Relaxed structures from a DFT study of these cases:
- an O vacancy with added N near the interface of amorphous HfO2 on monolayer WSe2
- an O vacancy near the interface of amorphous HfO2 on monolayer WSe2

They can include metastable forms and reference structures, such as a clean host or a free molecule. Learned potentials proposed many of the starting structures, and made any amorphous part.

A periodic cell (H8Hf50NO103Se32W16, charge +2, net moment 1 μB), relaxed in HSE06+D3(BJ):
210
Lattice="13.1978 0 0 0 11.4296 0 0 0 20.1295" pbc="T T T"
Se 8.639 0.653 1.53
Se 6.958 3.503 1.529
Se 10.307 3.502 1.55
Se 8.628 6.385 1.532
Se 1.999 0.643 1.603
Se 5.299 0.674 1.598
Se 11.937 0.65 1.579
Se 0.367 3.507 1.582
Se 3.634 3.48 1.598
Se 2.01 6.375 1.599
Se 5.271 6.362 1.563
Se 11.948 6.351 1.584
Se 0.37 9.226 1.59
Se 6.991 9.247 1.556
Se 10.297 9.236 1.564
Se 3.627 9.26 1.595
W 11.919 2.548 3.236
W 5.322 2.589 3.229
W 8.632 2.559 3.177
W 0.374 5.413 3.245
W 3.639 5.395 3.23
W 6.973 5.414 3.168
W 10.269 5.415 3.195
W 5.311 8.303 3.182
W 8.636 8.284 3.196
W 11.922 8.258 3.23
W 6.995 11.15 3.202
W 10.265 11.143 3.217
W 1.992 2.542 3.254
W 2.01 8.279 3.252
W 0.372 11.127 3.261
W 3.654 11.133 3.258
Se 7.009 3.532 4.832
Se 5.322 6.379 4.8
Se 8.611 6.367 4.827
Se 6.974 9.235 4.844
Se 2.011 0.645 4.925
Se 5.352 0.678 4.878
Se 8.626 0.678 4.859
Se 11.901 0.651 4.898
Se 0.348 3.512 4.902
Se 3.648 3.502 4.886
Se 10.251 3.518 4.857
Se 2.006 6.369 4.891
Se 11.899 6.355 4.887
Se 0.357 9.213 4.91
Se 3.687 9.218 4.887
Se 10.266 9.231 4.873
H 5.717 6.758 7.016
O 5.361 3.487 7.236
H 2.658 5.506 7.297
H 8.46 6.954 7.316
H 0.291 0.306 7.566
O 3.417 5.972 7.659
O 0.935 2.108 7.794
O 11.103 2.487 7.822
O 0.031 10.826 7.759
O 5.981 6.423 7.88
O 3.245 9.279 7.915
O 8.793 0.292 8.042
Hf 5.845 1.76 8.049
O 8.396 7.634 7.996
N 7.907 1.443 8.111
O 3.966 0.937 8.192
O 13.195 5.115 8.428
O 1.048 7.811 8.509
Hf 12.74 3.262 8.611
Hf 4.948 4.743 8.699
Hf 3.023 7.601 8.932
O 11.863 8.61 8.9
O 10.731 6.27 9.021
O 5.971 11.215 9.042
Hf 2.4 1.873 9.068
Hf 9.741 1.944 9.077
O 3.201 3.74 9.242
Hf 9.981 8.11 9.325
Hf 0.464 9.697 9.258
Hf 4.052 10.454 9.26
Hf 12.786 6.731 9.517
Hf 6.817 7.493 9.477
O 5.088 8.543 9.49
O 8.823 3.772 9.569
O 5.801 2.94 9.674
O 2.066 11.333 9.655
O 8.196 9.181 9.85
Hf 7.772 11.218 9.805
O 10.283 0.189 10.114
O 6.406 5.528 10.117
O 3.938 6.039 10.212
O 0.868 2.966 10.263
O 11.427 3.343 10.371
O 2.349 9.038 10.389
Hf 10.023 5.087 10.611
O 1.488 6.302 10.63
O 8.868 6.927 10.745
O 8.224 1.455 10.897
O 13.072 10.917 10.935
Hf 7.305 3.343 10.961
Hf 2.358 4.53 10.967
O 3.082 1.742 11.127
O 13.117 8.236 11.096
O 10.467 8.938 11.229
O 11.695 6.069 11.35
O 4.254 10.736 11.383
O 6.456 7.795 11.613
O 7.122 10.448 11.691
Hf 11.181 10.964 11.693
Hf 1.82 11.336 11.754
Hf 5.194 6.076 11.862
Hf 12.795 2.855 11.955
Hf 1.752 7.902 11.999
O 8.924 4.278 12.096
Hf 8.454 8.699 12.092
O 6.344 1.97 12.358
O 6.399 4.512 12.445
O 3.773 4.653 12.368
O 3.811 7.826 12.402
Hf 4.464 1.282 12.47
O 0.957 4.348 12.456
O 11.347 1.399 12.574
Hf 11.723 7.66 12.634
Hf 5.293 9.357 12.563
O 0.828 1.402 12.757
O 9.384 10.645 12.941
O 1.452 9.707 12.967
Hf 7.659 0.503 13.129
O 3.01 0.252 13.42
O 11.912 3.794 13.484
O 0.49 7.282 13.524
O 9.789 8.042 13.536
O 11.906 9.647 13.477
O 5.639 11.287 13.59
O 7.15 8.908 13.732
O 8.619 2.214 13.754
Hf 7.848 4.186 13.887
O 3.771 2.538 13.983
O 5.188 6.304 14.024
O 8.007 6.181 14.105
Hf 10.585 2.428 14.221
O 11.545 6.261 14.176
Hf 0.192 5.185 14.283
Hf 1.981 1.643 14.531
Hf 4.259 4.424 14.467
O 2.592 5.654 14.581
O 4.741 9.015 14.586
Hf 0.465 9.611 14.774
O 0.815 3.257 14.948
Hf 10.246 9.972 14.851
O 6.226 3.883 15.043
O 10.409 0.615 15.139
O 9.619 4.218 15.097
Hf 6.632 7.493 15.077
O 7.719 11.345 15.103
Hf 9.791 6.442 15.164
Hf 3.419 7.354 15.255
O 1.311 11.314 15.406
Hf 5.625 10.713 15.546
O 1.851 8.558 15.752
O 12.061 10.24 15.898
O 10.248 8.263 15.98
O 11.517 2.589 16.093
O 13.125 5.235 16.294
O 7.967 6.868 16.424
O 5.134 7.087 16.36
O 2.384 2.057 16.52
O 6.074 1.09 16.638
O 4.218 4.035 16.55
O 6.624 9.321 16.584
O 4.022 11.034 16.813
Hf 8.307 0.715 16.95
O 8.124 2.8 16.863
Hf 11.448 0.508 17.027
Hf 0.209 3.232 16.967
Hf 6.199 3.383 17.04
O 9.702 10.543 16.963
O 10.151 5.745 17.095
O 2.884 6.65 17.062
O 12.703 7.91 17.24
Hf 10.071 3.655 17.261
Hf 1.973 0.125 17.424
O 0.112 1.155 17.539
O 9.984 1.574 17.91
Hf 1.552 7.968 17.887
Hf 10.82 8.776 17.865
O 6.467 5.125 17.984
Hf 3.225 3.104 18.118
Hf 12.315 6.052 18.147
O 11.853 3.998 18.227
Hf 4.708 6.459 18.191
Hf 8.199 6.405 18.3
O 1.395 9.929 18.324
Hf 5.086 0.478 18.414
O 1.412 3.693 18.438
O 7.344 11.402 18.524
O 5.238 2.561 18.629
O 8.81 8.387 18.585
Hf 7.004 9.358 18.552
O 11.745 10.485 18.627
O 3.136 1.097 18.807
H 12.692 10.371 18.823
O 8.97 4.513 18.928
O 6.429 7.43 18.899
O 0.806 6.547 19.029
O 3.566 8.028 18.952
O 3.601 4.98 19.138
O 11.011 7.218 19.076
H 4.038 8.858 19.186
O 5.234 10.09 19.196
H 2.686 5.297 19.252
H 8.408 3.95 19.468
